Relaxed structures from a DFT study of an adlayer of Cp on Cu(111)

They can include metastable forms and reference structures, such as a clean host or a free molecule. Learned potentials proposed many of the starting structures, and made any amorphous part.

A slab (C5Cu64H5), relaxed in rev-vdW-DF2 with the first 32 atoms held:
74
Lattice="10.2041 0 0 -5.102 8.837 0 0 0 25" pbc="T T F"
Cu 1.276 0.736 6
Cu 3.826 0.736 6
Cu 6.378 0.736 6
Cu 8.929 0.736 6
Cu 0 2.946 6
Cu 2.551 2.946 6
Cu 5.102 2.946 6
Cu 7.653 2.946 6
Cu -1.276 5.155 6
Cu 1.275 5.155 6
Cu 3.826 5.155 6
Cu 6.378 5.155 6
Cu -2.551 7.364 6
Cu 0 7.364 6
Cu 2.551 7.364 6
Cu 5.102 7.364 6
Cu 0 0 8.083
Cu 2.551 0 8.083
Cu 5.102 0 8.083
Cu 7.653 0 8.083
Cu -1.276 2.209 8.083
Cu 1.275 2.209 8.083
Cu 3.826 2.209 8.083
Cu 6.378 2.209 8.083
Cu -2.551 4.418 8.083
Cu 0 4.418 8.083
Cu 2.551 4.418 8.083
Cu 5.102 4.418 8.083
Cu -3.827 6.628 8.083
Cu -1.276 6.628 8.083
Cu 1.276 6.628 8.083
Cu 3.826 6.628 8.083
Cu -0.035 1.485 10.143
Cu 2.522 1.491 10.129
Cu 5.064 1.491 10.127
Cu 7.623 1.486 10.14
Cu -1.308 3.701 10.143
Cu 1.247 3.704 10.139
Cu 6.342 3.703 10.138
Cu -2.588 5.912 10.139
Cu -0.027 5.911 10.137
Cu -1.308 8.125 10.128
Cu 3.792 3.722 10.165
Cu 2.537 5.924 10.197
Cu 5.051 5.919 10.189
Cu -3.873 8.115 10.156
Cu 1.263 8.109 10.166
Cu 3.791 8.098 10.195
Cu 1.25 0.784 12.184
Cu 3.784 0.761 12.203
Cu 6.316 0.785 12.183
Cu 8.888 0.794 12.186
Cu 2.499 2.946 12.183
Cu 5.07 2.943 12.183
Cu -0.045 2.971 12.208
Cu 7.614 2.969 12.21
Cu -1.316 5.176 12.211
Cu 1.205 5.159 12.177
Cu 6.367 5.158 12.178
Cu -2.563 7.39 12.183
Cu -0.07 7.392 12.184
Cu 3.784 5.125 12.302
Cu 2.46 7.417 12.309
Cu 5.122 7.417 12.273
C 4.819 7.229 14.421
C 3.224 5.546 14.456
C 4.621 5.807 14.453
C 2.536 6.817 14.461
C 3.52 7.842 14.453
H 8.436 0.065 14.634
H 5.403 5.069 14.638
H 2.76 4.59 14.697
H 1.485 6.953 14.714
H -4.458 7.729 14.703

A slab (C10Cu64H10), relaxed in rev-vdW-DF2 with the first 32 atoms held:
84
Lattice="10.2041 0 0 -5.102 8.837 0 0 0 25" pbc="T T F"
Cu 1.276 0.736 6
Cu 3.826 0.736 6
Cu 6.378 0.736 6
Cu 8.929 0.736 6
Cu 0 2.946 6
Cu 2.551 2.946 6
Cu 5.102 2.946 6
Cu 7.653 2.946 6
Cu -1.276 5.155 6
Cu 1.275 5.155 6
Cu 3.826 5.155 6
Cu 6.378 5.155 6
Cu -2.551 7.364 6
Cu 0 7.364 6
Cu 2.551 7.364 6
Cu 5.102 7.364 6
Cu 0 0 8.083
Cu 2.551 0 8.083
Cu 5.102 0 8.083
Cu 7.653 0 8.083
Cu -1.276 2.209 8.083
Cu 1.275 2.209 8.083
Cu 3.826 2.209 8.083
Cu 6.378 2.209 8.083
Cu -2.551 4.418 8.083
Cu 0 4.418 8.083
Cu 2.551 4.418 8.083
Cu 5.102 4.418 8.083
Cu -3.827 6.628 8.083
Cu -1.276 6.628 8.083
Cu 1.276 6.628 8.083
Cu 3.826 6.628 8.083
Cu 2.534 1.481 10.146
Cu 1.222 3.69 10.143
Cu 3.797 3.703 10.118
Cu 6.373 3.685 10.147
Cu 2.525 5.905 10.12
Cu 5.069 5.905 10.119
Cu -3.842 8.111 10.146
Cu 3.793 8.141 10.143
Cu -0.049 1.5 10.18
Cu 5.061 1.485 10.153
Cu 7.639 1.499 10.184
Cu -1.306 3.682 10.185
Cu -2.582 5.922 10.154
Cu -0.031 5.926 10.153
Cu -1.307 8.12 10.235
Cu 1.231 8.109 10.151
Cu 1.244 0.754 12.136
Cu 6.329 0.754 12.15
Cu 2.532 3.007 12.151
Cu 5.048 3.002 12.163
Cu -1.316 5.188 12.152
Cu 1.266 5.184 12.165
Cu 3.786 5.178 12.207
Cu 6.305 5.176 12.166
Cu 5.043 7.347 12.151
Cu 2.52 7.352 12.161
Cu 8.889 0.695 12.289
Cu 3.786 0.819 12.304
Cu 0.01 2.995 12.29
Cu 7.574 2.991 12.29
Cu -2.638 7.362 12.304
Cu -0.002 7.366 12.302
C 4.581 0.195 14.505
C 3.189 0.467 14.49
C 9.486 1.042 14.476
C 8.095 1.319 14.489
C -0.02 2.299 14.48
C 7.907 2.741 14.486
C -0.992 3.332 14.498
C -1.63 7.015 14.513
C -0.328 7.611 14.501
C -2.607 8.044 14.492
H 9.921 0.07 14.692
H 7.326 0.57 14.663
H 5.346 0.947 14.684
H 2.751 1.437 14.709
H 1.033 2.445 14.704
H -0.761 4.378 14.675
H -1.858 5.968 14.692
H -3.659 7.894 14.72
H 6.984 3.255 14.754
H 0.598 7.101 14.768

A slab (C10Cu64H10), relaxed in rev-vdW-DF2 with the first 32 atoms held:
84
Lattice="10.2041 0 0 -5.102 8.837 0 0 0 25" pbc="T T F"
Cu 1.276 0.736 6
Cu 3.826 0.736 6
Cu 6.378 0.736 6
Cu 8.929 0.736 6
Cu 0 2.946 6
Cu 2.551 2.946 6
Cu 5.102 2.946 6
Cu 7.653 2.946 6
Cu -1.276 5.155 6
Cu 1.275 5.155 6
Cu 3.826 5.155 6
Cu 6.378 5.155 6
Cu -2.551 7.364 6
Cu 0 7.364 6
Cu 2.551 7.364 6
Cu 5.102 7.364 6
Cu 0 0 8.083
Cu 2.551 0 8.083
Cu 5.102 0 8.083
Cu 7.653 0 8.083
Cu -1.276 2.209 8.083
Cu 1.275 2.209 8.083
Cu 3.826 2.209 8.083
Cu 6.378 2.209 8.083
Cu -2.551 4.418 8.083
Cu 0 4.418 8.083
Cu 2.551 4.418 8.083
Cu 5.102 4.418 8.083
Cu -3.827 6.628 8.083
Cu -1.276 6.628 8.083
Cu 1.276 6.628 8.083
Cu 3.826 6.628 8.083
Cu 2.517 1.515 10.144
Cu 5.087 1.482 10.146
Cu 6.362 3.691 10.146
Cu -2.58 5.914 10.118
Cu -0.005 5.894 10.145
Cu 5.051 5.901 10.142
Cu -3.852 8.118 10.122
Cu -1.309 8.116 10.118
Cu -0.046 1.483 10.154
Cu 7.619 1.492 10.235
Cu -1.316 3.694 10.155
Cu 1.262 3.71 10.185
Cu 3.783 3.709 10.178
Cu 2.522 5.889 10.184
Cu 1.246 8.129 10.154
Cu 3.795 8.136 10.152
Cu 5.082 2.957 12.136
Cu 1.243 0.735 12.168
Cu 3.763 0.725 12.152
Cu -0.042 2.965 12.153
Cu -1.332 5.212 12.163
Cu 6.362 5.217 12.151
Cu -2.594 7.391 12.207
Cu -0.08 7.384 12.161
Cu 2.514 7.389 12.152
Cu 5.094 7.399 12.163
Cu 6.288 0.721 12.303
Cu 8.917 0.741 12.303
Cu 2.523 2.919 12.288
Cu 7.62 3.026 12.305
Cu 1.19 5.205 12.29
Cu 3.847 5.2 12.285
C 7.168 0.389 14.502
C 8.497 0.933 14.491
C 6.237 1.459 14.495
C 8.361 2.36 14.505
C 6.98 2.689 14.494
C 3.049 3.333 14.474
C 1.669 3.663 14.505
C 3.792 4.565 14.473
C 1.533 5.088 14.5
C 2.858 5.633 14.499
H 5.177 1.353 14.706
H 3.447 2.348 14.703
H 0.876 2.94 14.673
H -1.05 3.079 14.69
H 6.585 3.677 14.714
H 4.851 4.672 14.694
H 3.127 6.673 14.666
H 1.799 8.189 14.687
H 9.4 0.388 14.767
H 0.626 5.634 14.758

A slab (C10Cu64H10), relaxed in rev-vdW-DF2 with the first 32 atoms held:
84
Lattice="10.2041 0 0 -5.102 8.837 0 0 0 25" pbc="T T F"
Cu 1.276 0.736 6
Cu 3.826 0.736 6
Cu 6.378 0.736 6
Cu 8.929 0.736 6
Cu 0 2.946 6
Cu 2.551 2.946 6
Cu 5.102 2.946 6
Cu 7.653 2.946 6
Cu -1.276 5.155 6
Cu 1.275 5.155 6
Cu 3.826 5.155 6
Cu 6.378 5.155 6
Cu -2.551 7.364 6
Cu 0 7.364 6
Cu 2.551 7.364 6
Cu 5.102 7.364 6
Cu 0 0 8.083
Cu 2.551 0 8.083
Cu 5.102 0 8.083
Cu 7.653 0 8.083
Cu -1.276 2.209 8.083
Cu 1.275 2.209 8.083
Cu 3.826 2.209 8.083
Cu 6.378 2.209 8.083
Cu -2.551 4.418 8.083
Cu 0 4.418 8.083
Cu 2.551 4.418 8.083
Cu 5.102 4.418 8.083
Cu -3.827 6.628 8.083
Cu -1.276 6.628 8.083
Cu 1.276 6.628 8.083
Cu 3.826 6.628 8.083
Cu 2.519 1.479 10.122
Cu 5.077 1.496 10.132
Cu 1.234 3.692 10.141
Cu 3.799 3.716 10.134
Cu -2.598 5.891 10.149
Cu -0.033 5.911 10.119
Cu 2.545 5.901 10.135
Cu -1.31 8.111 10.128
Cu 1.256 8.117 10.13
Cu -0.05 1.5 10.19
Cu 7.638 1.493 10.172
Cu -1.304 3.675 10.184
Cu 6.368 3.704 10.181
Cu 5.066 5.901 10.21
Cu -3.878 8.106 10.157
Cu 3.814 8.123 10.188
Cu 2.523 2.933 12.137
Cu 1.221 5.211 12.14
Cu 6.307 0.737 12.172
Cu 1.263 0.753 12.168
Cu 3.789 0.751 12.203
Cu 5.042 2.944 12.168
Cu -1.288 5.206 12.163
Cu -2.564 7.402 12.173
Cu -0.044 7.394 12.204
Cu 2.483 7.385 12.163
Cu 8.883 0.74 12.288
Cu 0.038 3.013 12.275
Cu 7.611 2.951 12.268
Cu 3.712 5.136 12.264
Cu 6.37 5.176 12.271
Cu 5.079 7.382 12.292
C 7.951 2.687 14.436
C 6.063 5.383 14.44
C -0.381 1.333 14.525
C 8.405 1.325 14.482
C 0.06 2.694 14.496
C -1.095 3.524 14.467
C 4.909 4.541 14.457
C 3.749 5.369 14.482
C 4.187 6.731 14.528
C 5.604 6.743 14.495
H 4.897 3.457 14.582
H -1.082 4.608 14.597
H 0.262 0.481 14.718
H 7.747 0.486 14.7
H 1.075 3.024 14.709
H 6.946 2.985 14.719
H 2.736 5.033 14.698
H 7.068 5.085 14.72
H -3.944 7.582 14.718
H 3.539 7.579 14.727

A slab (C10Cu64H10), relaxed in rev-vdW-DF2 with the first 32 atoms held:
84
Lattice="10.2041 0 0 -5.102 8.837 0 0 0 25" pbc="T T F"
Cu 1.276 0.736 6
Cu 3.826 0.736 6
Cu 6.378 0.736 6
Cu 8.929 0.736 6
Cu 0 2.946 6
Cu 2.551 2.946 6
Cu 5.102 2.946 6
Cu 7.653 2.946 6
Cu -1.276 5.155 6
Cu 1.275 5.155 6
Cu 3.826 5.155 6
Cu 6.378 5.155 6
Cu -2.551 7.364 6
Cu 0 7.364 6
Cu 2.551 7.364 6
Cu 5.102 7.364 6
Cu 0 0 8.083
Cu 2.551 0 8.083
Cu 5.102 0 8.083
Cu 7.653 0 8.083
Cu -1.276 2.209 8.083
Cu 1.275 2.209 8.083
Cu 3.826 2.209 8.083
Cu 6.378 2.209 8.083
Cu -2.551 4.418 8.083
Cu 0 4.418 8.083
Cu 2.551 4.418 8.083
Cu 5.102 4.418 8.083
Cu -3.827 6.628 8.083
Cu -1.276 6.628 8.083
Cu 1.276 6.628 8.083
Cu 3.826 6.628 8.083
Cu -0.024 1.494 10.133
Cu 7.622 1.477 10.123
Cu -1.301 3.714 10.135
Cu 6.337 3.69 10.142
Cu -2.556 5.899 10.134
Cu 2.505 5.889 10.149
Cu 5.071 5.91 10.119
Cu -3.845 8.116 10.129
Cu 3.793 8.109 10.128
Cu 2.538 1.49 10.171
Cu 5.053 1.498 10.19
Cu 1.268 3.701 10.181
Cu 3.8 3.674 10.183
Cu -0.033 5.897 10.21
Cu -1.286 8.12 10.187
Cu 1.225 8.104 10.157
Cu 7.627 2.931 12.137
Cu 6.326 5.208 12.141
Cu 1.207 0.734 12.171
Cu 6.365 0.75 12.169
Cu 8.893 0.748 12.203
Cu -0.056 2.942 12.17
Cu 3.818 5.204 12.161
Cu -2.618 7.38 12.162
Cu 2.539 7.399 12.173
Cu 5.06 7.392 12.204
Cu 3.784 0.73 12.288
Cu 2.517 2.943 12.268
Cu 5.142 3.011 12.276
Cu -1.386 5.133 12.264
Cu 1.277 5.167 12.27
Cu -0.021 7.372 12.291
C 2.873 2.659 14.434
C 0.987 5.356 14.441
C 3.326 1.296 14.48
C 4.743 1.303 14.524
C 5.186 2.663 14.497
C 4.032 3.495 14.467
C -0.167 4.516 14.456
C -1.327 5.343 14.482
C -0.888 6.705 14.529
C 0.529 6.717 14.498
H -0.179 3.431 14.581
H 4.047 4.578 14.598
H 2.667 0.458 14.699
H 5.385 0.45 14.718
H 1.869 2.958 14.719
H 6.203 2.991 14.709
H -2.339 5.007 14.699
H 1.993 5.058 14.718
H -1.535 7.553 14.729
H 1.186 7.556 14.718

A slab (C15Cu64H15), relaxed in rev-vdW-DF2 with the first 32 atoms held:
94
Lattice="10.2041 0 0 -5.102 8.837 0 0 0 25" pbc="T T F"
Cu 1.276 0.736 6
Cu 3.826 0.736 6
Cu 6.378 0.736 6
Cu 8.929 0.736 6
Cu 0 2.946 6
Cu 2.551 2.946 6
Cu 5.102 2.946 6
Cu 7.653 2.946 6
Cu -1.276 5.155 6
Cu 1.275 5.155 6
Cu 3.826 5.155 6
Cu 6.378 5.155 6
Cu -2.551 7.364 6
Cu 0 7.364 6
Cu 2.551 7.364 6
Cu 5.102 7.364 6
Cu 0 0 8.083
Cu 2.551 0 8.083
Cu 5.102 0 8.083
Cu 7.653 0 8.083
Cu -1.276 2.209 8.083
Cu 1.275 2.209 8.083
Cu 3.826 2.209 8.083
Cu 6.378 2.209 8.083
Cu -2.551 4.418 8.083
Cu 0 4.418 8.083
Cu 2.551 4.418 8.083
Cu 5.102 4.418 8.083
Cu -3.827 6.628 8.083
Cu -1.276 6.628 8.083
Cu 1.276 6.628 8.083
Cu 3.826 6.628 8.083
Cu 1.271 3.664 10.134
Cu -0.037 5.891 10.117
Cu 2.533 5.918 10.119
Cu -1.316 8.133 10.141
Cu 1.269 8.111 10.127
Cu -0.029 1.463 10.158
Cu 2.542 1.488 10.175
Cu 5.07 1.474 10.171
Cu 7.642 1.495 10.179
Cu -1.319 3.704 10.16
Cu 3.786 3.677 10.168
Cu 6.357 3.701 10.16
Cu -2.574 5.872 10.172
Cu 5.095 5.909 10.175
Cu -3.865 8.103 10.166
Cu 3.789 8.11 10.203
Cu -0.035 2.958 12.127
Cu 1.252 5.138 12.104
Cu -0.043 7.383 12.105
Cu 6.35 0.742 12.171
Cu 1.281 0.755 12.188
Cu 5.062 2.949 12.175
Cu 3.776 5.155 12.152
Cu -2.581 7.342 12.156
Cu 2.437 7.317 12.237
Cu 3.819 0.716 12.329
Cu 8.913 0.768 12.286
Cu 2.505 2.977 12.343
Cu 7.606 2.976 12.255
Cu -1.216 5.195 12.255
Cu 6.318 5.166 12.269
Cu 5.053 7.39 12.273
H 1.407 0.665 14.278
C 2.319 1.271 14.308
C 7.651 0.026 14.506
C 9.059 0.21 14.506
C 7.331 3.662 14.458
C -1.471 3.889 14.502
C 6.676 4.942 14.462
C -1.244 5.294 14.5
C -2.517 5.94 14.499
C 3.523 6.779 14.466
C 2.275 7.466 14.459
C 4.57 7.742 14.482
C 3.613 0.737 14.647
H 6.898 0.797 14.642
C 2.337 2.676 14.622
H -0.705 3.131 14.644
H 3.633 5.7 14.572
H 1.3 7.015 14.629
H 6.827 2.726 14.672
H 1.458 3.313 14.706
H 5.629 5.093 14.712
H -0.291 5.774 14.711
H -2.674 7.006 14.66
H -1.242 8.517 14.736
H -0.635 1.125 14.797
H 5.595 7.536 14.781
C 4.375 1.794 15.201
C 3.608 2.968 15.181
H 5.36 1.69 15.648
H 3.914 3.927 15.592

A slab (C15Cu64H15), relaxed in rev-vdW-DF2 with the first 32 atoms held:
94
Lattice="10.2041 0 0 -5.102 8.837 0 0 0 25" pbc="T T F"
Cu 1.276 0.736 6
Cu 3.826 0.736 6
Cu 6.378 0.736 6
Cu 8.929 0.736 6
Cu 0 2.946 6
Cu 2.551 2.946 6
Cu 5.102 2.946 6
Cu 7.653 2.946 6
Cu -1.276 5.155 6
Cu 1.275 5.155 6
Cu 3.826 5.155 6
Cu 6.378 5.155 6
Cu -2.551 7.364 6
Cu 0 7.364 6
Cu 2.551 7.364 6
Cu 5.102 7.364 6
Cu 0 0 8.083
Cu 2.551 0 8.083
Cu 5.102 0 8.083
Cu 7.653 0 8.083
Cu -1.276 2.209 8.083
Cu 1.275 2.209 8.083
Cu 3.826 2.209 8.083
Cu 6.378 2.209 8.083
Cu -2.551 4.418 8.083
Cu 0 4.418 8.083
Cu 2.551 4.418 8.083
Cu 5.102 4.418 8.083
Cu -3.827 6.628 8.083
Cu -1.276 6.628 8.083
Cu 1.276 6.628 8.083
Cu 3.826 6.628 8.083
Cu 5.055 1.489 10.135
Cu -0.051 5.881 10.125
Cu -1.309 8.139 10.122
Cu 1.263 8.105 10.122
Cu -0.018 1.48 10.171
Cu 2.537 1.493 10.202
Cu 7.648 1.502 10.157
Cu -1.327 3.702 10.171
Cu 1.253 3.679 10.153
Cu 3.781 3.713 10.175
Cu 6.359 3.68 10.179
Cu -2.565 5.894 10.161
Cu 2.537 5.927 10.152
Cu 5.078 5.916 10.151
Cu -3.868 8.127 10.169
Cu 3.798 8.091 10.185
Cu 6.341 0.757 12.108
Cu 1.229 5.178 12.113
Cu -2.568 7.37 12.146
Cu -0.052 7.361 12.104
Cu 8.898 0.704 12.201
Cu -0.079 2.968 12.169
Cu 5.048 2.973 12.187
Cu 3.799 5.229 12.219
Cu 6.35 5.167 12.172
Cu 3.856 0.701 12.263
Cu 1.27 0.787 12.266
Cu 7.592 2.928 12.337
Cu 2.497 3.02 12.28
Cu -1.295 5.195 12.321
Cu 2.413 7.399 12.271
Cu 5.12 7.387 12.261
H -0.292 2.85 14.29
C -1.183 3.485 14.322
C 2.942 0.352 14.469
C 4.132 1.128 14.469
C 1.822 1.243 14.472
C 3.754 2.505 14.487
C 2.335 2.583 14.498
C 4.141 6.139 14.46
C 2.734 6.357 14.502
C 4.786 7.413 14.453
C 2.501 7.761 14.518
C 3.767 8.416 14.489
H 5.139 0.758 14.642
H 4.44 3.329 14.645
C -1.154 4.903 14.569
H 4.655 5.203 14.64
H -2.2 8.109 14.604
H 9.024 0.638 14.694
C 7.712 3.012 14.671
H -0.247 5.502 14.654
H 1.977 5.591 14.655
H -4.37 7.571 14.694
H 1.544 8.235 14.715
H 0.816 0.965 14.775
H 7.423 1.97 14.792
H 1.758 3.465 14.765
C -2.417 5.262 15.118
C 6.985 4.118 15.184
H -2.693 6.25 15.481
H 6 4.062 15.639

A slab (C15Cu64H15), relaxed in rev-vdW-DF2 with the first 32 atoms held:
94
Lattice="10.2041 0 0 -5.102 8.837 0 0 0 25" pbc="T T F"
Cu 1.276 0.736 6
Cu 3.826 0.736 6
Cu 6.378 0.736 6
Cu 8.929 0.736 6
Cu 0 2.946 6
Cu 2.551 2.946 6
Cu 5.102 2.946 6
Cu 7.653 2.946 6
Cu -1.276 5.155 6
Cu 1.275 5.155 6
Cu 3.826 5.155 6
Cu 6.378 5.155 6
Cu -2.551 7.364 6
Cu 0 7.364 6
Cu 2.551 7.364 6
Cu 5.102 7.364 6
Cu 0 0 8.083
Cu 2.551 0 8.083
Cu 5.102 0 8.083
Cu 7.653 0 8.083
Cu -1.276 2.209 8.083
Cu 1.275 2.209 8.083
Cu 3.826 2.209 8.083
Cu 6.378 2.209 8.083
Cu -2.551 4.418 8.083
Cu 0 4.418 8.083
Cu 2.551 4.418 8.083
Cu 5.102 4.418 8.083
Cu -3.827 6.628 8.083
Cu -1.276 6.628 8.083
Cu 1.276 6.628 8.083
Cu 3.826 6.628 8.083
Cu 6.367 3.671 10.143
Cu -2.564 5.923 10.125
Cu 5.064 5.897 10.117
Cu -3.834 8.111 10.123
Cu 3.787 8.142 10.132
Cu -0.038 1.485 10.164
Cu 2.537 1.494 10.171
Cu 5.065 1.478 10.159
Cu 7.641 1.496 10.175
Cu -1.32 3.687 10.175
Cu 1.257 3.702 10.161
Cu 3.775 3.71 10.165
Cu -0.001 5.913 10.183
Cu 2.528 5.882 10.168
Cu -1.308 8.108 10.205
Cu 1.23 8.118 10.162
Cu 5.046 2.982 12.141
Cu 6.353 5.16 12.103
Cu 2.517 7.38 12.135
Cu 5.048 7.403 12.106
Cu 1.227 0.746 12.154
Cu 6.365 0.783 12.182
Cu -0.042 2.961 12.175
Cu -1.313 5.173 12.167
Cu -2.672 7.339 12.243
Cu 3.806 0.746 12.274
Cu 8.912 0.737 12.328
Cu 2.503 2.943 12.259
Cu 7.601 2.994 12.348
Cu 1.256 5.159 12.271
Cu 3.877 5.228 12.252
Cu -0.022 7.383 12.29
H 6.331 1.018 14.276
C 7.312 1.505 14.31
C 2.485 3.398 14.442
C 3.834 0.188 14.473
C 3.849 3.805 14.485
C 1.678 4.589 14.471
C 3.895 5.227 14.501
C 2.549 5.704 14.519
C -1.254 6.717 14.52
C -2.615 7.148 14.46
C -0.42 7.859 14.523
C -2.619 8.569 14.462
H 1.592 0.351 14.558
C 8.545 0.806 14.592
H 4.707 3.149 14.624
H -3.478 6.509 14.636
H 2.116 2.407 14.695
C 7.499 2.876 14.685
H 0.616 4.59 14.686
H -0.944 5.687 14.666
H 4.775 5.831 14.711
H 2.257 6.74 14.676
H 3.542 8.561 14.671
H 4.145 1.186 14.774
H 6.716 3.626 14.778
H 0.629 7.872 14.808
C -0.767 1.746 15.17
C -1.402 2.995 15.228
H 0.221 1.523 15.566
H -0.997 3.89 15.694

A slab (C15Cu64H15), relaxed in rev-vdW-DF2 with the first 32 atoms held:
94
Lattice="10.2041 0 0 -5.102 8.837 0 0 0 25" pbc="T T F"
Cu 1.276 0.736 6
Cu 3.826 0.736 6
Cu 6.378 0.736 6
Cu 8.929 0.736 6
Cu 0 2.946 6
Cu 2.551 2.946 6
Cu 5.102 2.946 6
Cu 7.653 2.946 6
Cu -1.276 5.155 6
Cu 1.275 5.155 6
Cu 3.826 5.155 6
Cu 6.378 5.155 6
Cu -2.551 7.364 6
Cu 0 7.364 6
Cu 2.551 7.364 6
Cu 5.102 7.364 6
Cu 0 0 8.083
Cu 2.551 0 8.083
Cu 5.102 0 8.083
Cu 7.653 0 8.083
Cu -1.276 2.209 8.083
Cu 1.275 2.209 8.083
Cu 3.826 2.209 8.083
Cu 6.378 2.209 8.083
Cu -2.551 4.418 8.083
Cu 0 4.418 8.083
Cu 2.551 4.418 8.083
Cu 5.102 4.418 8.083
Cu -3.827 6.628 8.083
Cu -1.276 6.628 8.083
Cu 1.276 6.628 8.083
Cu 3.826 6.628 8.083
Cu 2.527 1.505 10.145
Cu -2.569 5.917 10.143
Cu 2.541 5.9 10.123
Cu 5.065 5.896 10.117
Cu -3.816 8.109 10.137
Cu 1.218 8.113 10.149
Cu 3.807 8.138 10.116
Cu -0.041 1.497 10.167
Cu 5.081 1.514 10.154
Cu 7.652 1.498 10.185
Cu -1.305 3.702 10.187
Cu 1.243 3.678 10.169
Cu 3.791 3.711 10.205
Cu 6.356 3.67 10.177
Cu -0.012 5.915 10.15
Cu -1.293 8.101 10.207
Cu 1.257 0.74 12.145
Cu 1.285 5.169 12.141
Cu 6.337 5.185 12.124
Cu 2.507 7.399 12.104
Cu 5.098 7.387 12.106
Cu 3.798 0.763 12.178
Cu 6.338 0.766 12.17
Cu -1.29 5.231 12.175
Cu 8.912 0.669 12.253
Cu 2.498 2.938 12.266
Cu -0.054 2.971 12.263
Cu 5.04 2.979 12.277
Cu 7.603 2.99 12.289
Cu 3.808 5.281 12.252
Cu -2.606 7.397 12.334
Cu 0.01 7.394 12.351
H -1.033 5.304 14.276
C -1.123 6.396 14.305
C 2.828 3.169 14.444
C 8.599 0.637 14.469
C -0.351 1.304 14.457
C 7.576 1.635 14.525
C -0.588 2.712 14.459
C 8.19 2.909 14.518
C 4.261 3.049 14.478
C 4.809 4.354 14.523
C 2.515 4.558 14.481
C 3.733 5.294 14.497
H 0.617 0.814 14.556
H 1.523 4.986 14.623
C -2.36 7.094 14.579
H 6.524 1.426 14.681
H 4.777 2.121 14.691
H 2.146 2.363 14.703
H 5.854 4.606 14.684
H 3.83 6.358 14.704
H -3.337 6.618 14.657
C -0.047 7.264 14.686
H 3.34 8.413 14.65
H 0.146 3.46 14.753
H 7.707 3.843 14.791
H 0.999 6.98 14.786
C -2.017 8.343 15.158
C -0.62 8.441 15.225
H 2.382 0.241 15.543
H 5.039 0.41 15.696

A slab (C20Cu64H20), relaxed in rev-vdW-DF2 with the first 32 atoms held:
104
Lattice="10.2041 0 0 -5.102 8.837 0 0 0 25" pbc="T T F"
Cu 1.276 0.736 6
Cu 3.826 0.736 6
Cu 6.378 0.736 6
Cu 8.929 0.736 6
Cu 0 2.946 6
Cu 2.551 2.946 6
Cu 5.102 2.946 6
Cu 7.653 2.946 6
Cu -1.276 5.155 6
Cu 1.275 5.155 6
Cu 3.826 5.155 6
Cu 6.378 5.155 6
Cu -2.551 7.364 6
Cu 0 7.364 6
Cu 2.551 7.364 6
Cu 5.102 7.364 6
Cu 0 0 8.083
Cu 2.551 0 8.083
Cu 5.102 0 8.083
Cu 7.653 0 8.083
Cu -1.276 2.209 8.083
Cu 1.275 2.209 8.083
Cu 3.826 2.209 8.083
Cu 6.378 2.209 8.083
Cu -2.551 4.418 8.083
Cu 0 4.418 8.083
Cu 2.551 4.418 8.083
Cu 5.102 4.418 8.083
Cu -3.827 6.628 8.083
Cu -1.276 6.628 8.083
Cu 1.276 6.628 8.083
Cu 3.826 6.628 8.083
Cu -0.002 1.468 10.137
Cu 5.073 1.471 10.136
Cu 7.624 1.522 10.142
Cu 1.27 3.694 10.121
Cu 3.802 3.702 10.129
Cu 6.382 3.7 10.143
Cu -3.878 8.12 10.149
Cu 2.525 1.48 10.227
Cu -1.31 3.708 10.164
Cu -2.571 5.916 10.154
Cu -0.043 5.893 10.184
Cu 2.528 5.904 10.186
Cu 5.056 5.912 10.189
Cu -1.301 8.111 10.16
Cu 1.232 8.124 10.161
Cu 3.793 8.098 10.172
Cu 8.899 0.784 12.118
Cu -0.001 2.946 12.105
Cu 5.107 2.988 12.103
Cu -2.647 7.401 12.145
Cu 3.852 0.731 12.224
Cu 6.411 0.838 12.176
Cu 2.549 3.007 12.226
Cu 1.223 5.131 12.192
Cu 6.322 5.165 12.165
Cu -0.066 7.318 12.231
Cu 2.467 7.374 12.23
Cu 1.216 0.763 12.326
Cu 3.782 5.149 12.318
Cu -1.384 5.179 12.309
Cu 5 7.367 12.313
Cu 7.648 3.023 12.356
H 3.174 2.455 14.128
H -2.769 7.611 14.109
C -3.749 8.107 14.141
H -0.566 4.967 14.241
C 6.774 0.387 14.26
C 5.535 1.097 14.301
H -1.325 2.505 14.331
C 2.854 3.492 14.302
C 1.378 7.822 14.296
C 4.478 0.147 14.377
C -0.038 7.677 14.371
H 7.754 0.806 14.454
H 5.434 2.164 14.484
C -1.608 4.719 14.488
H 2.083 7.019 14.524
C 5.289 7.348 14.527
C 8.216 3.321 14.625
H 5.264 6.265 14.557
C 1.173 0.601 14.66
H 0.658 3.249 14.746
H -0.531 6.781 14.723
H 3.484 0.365 14.755
H 1.924 1.372 14.757
H 4.899 4.284 14.815
C 1.573 3.812 14.896
C 3.818 4.388 14.899
C 4.47 8.199 15.307
C -0.036 0.623 15.388
C -2.356 5.443 15.465
C 7.284 3.241 15.683
H -2.293 6.504 15.689
C 1.76 4.854 15.797
C 3.143 5.191 15.817
H 3.547 7.913 15.801
H -0.406 1.47 15.962
H 6.862 2.333 16.104
C 7.051 4.541 16.175
H 0.981 5.314 16.405
H 3.606 5.915 16.484
H 6.375 4.798 16.99
